Relaxed structures: Ag3VSe4

One point defect at a time was put into Ag3VSe4: Se vacancy; Se interstitial. The perfect cell has 32 atoms. Its lattice was held, and the atoms relaxed.

Ag3VSe4 (P-43m), relaxed in r2SCAN+D3(BJ):
{"group": "P-43m", "cell": {"a": 6.083}, "sites": [["Ag", "3d", 0, 0, 0.5], ["Se", "4e", 0.2267, 0.2267, 0.7733], ["V", "1a", 0, 0, 0]]}

Ag3VSe4 (P-43m), relaxed in HSE06:
{"group": "P-43m", "cell": {"a": 6.245}, "sites": [["Ag", "3c", 0, 0.5, 0.5], ["Se", "4e", 0.2828, 0.2828, 0.2828], ["V", "1b", 0.5, 0.5, 0.5]]}

A neutral Se vacancy in Ag3VSe4 (P-43m), 32-atom cell, relaxed in r2SCAN:
{"group": "R3m", "cell": {"a": 17.428, "c": 10.672}, "sites": [["Ag", "9b", 0.087, 0.174, 0.4114], ["Ag", "9b", 0.112, 0.056, 0.0628], ["Ag", "18c", 0.0074, 0.2632, 0.7564], ["Se", "9b", 0.0981, 0.1962, 0.6561], ["Se", "9b", 0.1484, 0.0742, 0.3157], ["Se", "9b", 0.1714, 0.3429, 0.3614], ["Se", "18c", 0.1053, 0.4227, 0.6622], ["V", "3a", 0, 0, 0.2741], ["V", "9b", 0.1717, 0.3433, 0.5833]]}

A neutral Se vacancy in Ag3VSe4 (P-43m), 32-atom cell, relaxed in PBEsol:
{"group": "R3m", "cell": {"a": 17.081, "c": 10.46}, "sites": [["Ag", "9b", 0.0867, 0.1734, 0.4123], ["Ag", "9b", 0.1147, 0.0573, 0.0624], ["Ag", "18c", 0.0068, 0.2617, 0.7559], ["Se", "9b", 0.0959, 0.1918, 0.6579], ["Se", "9b", 0.1512, 0.0756, 0.3164], ["Se", "9b", 0.171, 0.3419, 0.3564], ["Se", "18c", 0.1036, 0.4235, 0.6641], ["V", "3a", 0, 0, 0.2727], ["V", "9b", 0.1711, 0.3422, 0.5832]]}

A neutral Se vacancy in Ag3VSe4 (P-43m), 32-atom cell, relaxed in r2SCAN+D3(BJ):
{"group": "R3m", "cell": {"a": 17.204, "c": 10.535}, "sites": [["Ag", "9b", 0.0876, 0.1752, 0.4103], ["Ag", "9b", 0.112, 0.056, 0.0599], ["Ag", "18c", 0.0081, 0.2649, 0.7573], ["Se", "9b", 0.0978, 0.1955, 0.6566], ["Se", "9b", 0.1506, 0.0753, 0.3162], ["Se", "9b", 0.1723, 0.3447, 0.3585], ["Se", "18c", 0.1048, 0.4253, 0.6641], ["V", "3a", 0, 0, 0.2744], ["V", "9b", 0.1724, 0.3448, 0.5838]]}

A neutral Se vacancy in Ag3VSe4 (P-43m), 32-atom cell, relaxed in HSE06:
{"group": "R3m", "cell": {"a": 17.664, "c": 10.817}, "sites": [["Ag", "9b", 0.0865, 0.1731, 0.4126], ["Ag", "9b", 0.1183, 0.0592, 0.0683], ["Ag", "18c", 0.0063, 0.2612, 0.755], ["Se", "9b", 0.0991, 0.1983, 0.6545], ["Se", "9b", 0.1455, 0.0727, 0.3151], ["Se", "9b", 0.1706, 0.3413, 0.3661], ["Se", "18c", 0.1053, 0.4188, 0.6592], ["V", "3a", 0, 0, 0.2754], ["V", "9b", 0.171, 0.3419, 0.5827]]}

A neutral Se interstitial in Ag3VSe4 (P-43m), 32-atom cell, relaxed in r2SCAN:
33
Lattice="0 8.714 6.1617 8.714 0 6.1617 0 8.714 -6.1617" pbc="T T T"
Se 1.722 8.766 -4.619
Ag 2.126 10.8 -3.055
Se 0.039 10.454 -1.561
Ag 3.965 5.113 -0.194
Ag 4.501 12.728 -0.053
Se 3.28 7.666 -0.029
Ag 8.339 8.89 -0.001
Ag 0.726 8.359 0.137
Se 6.065 4.427 1.507
Se 2.468 12.961 1.558
Se 6.374 12.97 1.701
Se 2.314 4.312 1.791
Se 6.544 8.83 1.834
Se 2.353 8.738 2.27
Ag 1.95 15.198 2.722
Ag 6.412 6.513 3.001
V 8.601 8.687 3.043
V 4.374 13.221 2.961
V 4.299 4.275 3.066
V 0.119 8.763 3.146
Ag 2.096 6.338 3.388
Ag 6.531 10.961 3.372
Ag 2.18 11.125 3.354
Se 4.352 15.456 3.835
Se 4.442 2.218 4.275
Se 8.637 6.701 4.317
Se 4.378 6.11 4.566
Se 4.351 11.604 4.678
Se 7.216 8.739 7.592
Ag 6.741 6.567 8.914
Ag 6.572 10.92 8.899
Se 8.583 10.763 10.569
Se 8.574 6.857 10.713

A neutral Se interstitial in Ag3VSe4 (P-43m), 32-atom cell, relaxed in PBEsol:
33
Lattice="0 8.5403 6.0389 8.5403 0 6.0389 0 8.5403 -6.0389" pbc="T T T"
Se 1.733 8.597 -4.574
Ag 2.073 10.617 -3.048
Se 0.053 10.304 -1.517
Ag 3.958 4.99 -0.171
Ag 4.383 12.473 -0.054
Se 3.234 7.536 -0.025
Ag 8.173 8.684 0.001
Ag 0.688 8.259 0.117
Se 6.003 4.354 1.464
Se 2.361 12.677 1.501
Se 6.283 12.675 1.62
Se 2.233 4.279 1.716
Se 6.373 8.627 1.781
Se 2.321 8.579 2.224
Ag 1.945 14.9 2.644
V 4.285 12.932 2.896
V 4.211 4.206 3.004
Ag 6.316 6.374 2.995
V 8.446 8.512 2.982
V 0.091 8.585 3.09
Ag 2.059 6.244 3.343
Ag 6.394 10.72 3.291
Ag 2.114 10.907 3.317
Se 4.28 15.161 3.762
Se 4.326 2.133 4.205
Se 8.519 6.533 4.27
Se 4.296 6.033 4.522
Se 4.268 11.314 4.619
Se 7.012 8.569 7.406
Ag 6.607 6.413 8.707
Ag 6.419 10.695 8.734
Se 8.375 10.583 10.404
Se 8.376 6.662 10.524
